Relaxed crystal structures

LaTe3 (Cmcm), relaxed in optB86b-vdW:
{"group": "Cmcm", "cell": {"a": 4.406, "b": 26.314, "c": 4.423}, "sites": [["La", "4c", 0, 0.1691, 0.25], ["Te", "4c", 0, 0.296, 0.25], ["Te", "4c", 0, 0.5704, 0.25], ["Te", "4c", 0, 0.9297, 0.25]]}

Ta3In (P4/mmm), relaxed in optB86b-vdW:
{"group": "P4/mmm", "cell": {"a": 3.424, "c": 6.352}, "sites": [["Ta", "1a", 0, 0, 0], ["Ta", "2h", 0.5, 0.5, 0.2304], ["In", "1b", 0, 0, 0.5]]}

Ta3In (Pm-3n), relaxed in optB86b-vdW:
{"group": "Pm-3n", "cell": {"a": 5.286}, "sites": [["In", "2a", 0, 0, 0], ["Ta", "6c", 0.25, 0, 0.5]]}

Ta3Mo5 (Immm), relaxed in optB86b-vdW:
{"group": "Immm", "cell": {"a": 3.194, "b": 4.513, "c": 18.094}, "sites": [["Ta", "2a", 0, 0, 0], ["Ta", "4j", 0.5, 0, 0.3751], ["Mo", "2c", 0.5, 0.5, 0], ["Mo", "4i", 0, 0, 0.2476], ["Mo", "4j", 0.5, 0, 0.1284]]}

Cu5Ge (R32), relaxed in optB86b-vdW:
{"group": "R32", "cell": {"a": 4.492, "c": 12.619}, "sites": [["Cu", "6c", 0, 0, 0.167], ["Cu", "9d", 0.3314, 0, 0], ["Ge", "3b", 0, 0, 0.5]]}

Ti3Si2 (P4/mbm), relaxed in optB86b-vdW:
{"group": "P4/mbm", "cell": {"a": 6.666, "c": 3.395}, "sites": [["Ti", "2a", 0, 0, 0], ["Ti", "4h", 0.1724, 0.6724, 0.5], ["Si", "4g", 0.3728, 0.8728, 0]]}

PtGe2 (Pnnm), relaxed in optB86b-vdW:
{"group": "Pnnm", "cell": {"a": 5.786, "b": 6.251, "c": 2.966}, "sites": [["Pt", "2a", 0, 0, 0], ["Ge", "4g", 0.1676, 0.3717, 0]]}

PtGe2 (Pnnm), relaxed in LDA:
{"group": "Pnnm", "cell": {"a": 5.723, "b": 6.171, "c": 2.9}, "sites": [["Pt", "2a", 0, 0, 0], ["Ge", "4g", 0.1664, 0.3716, 0]]}
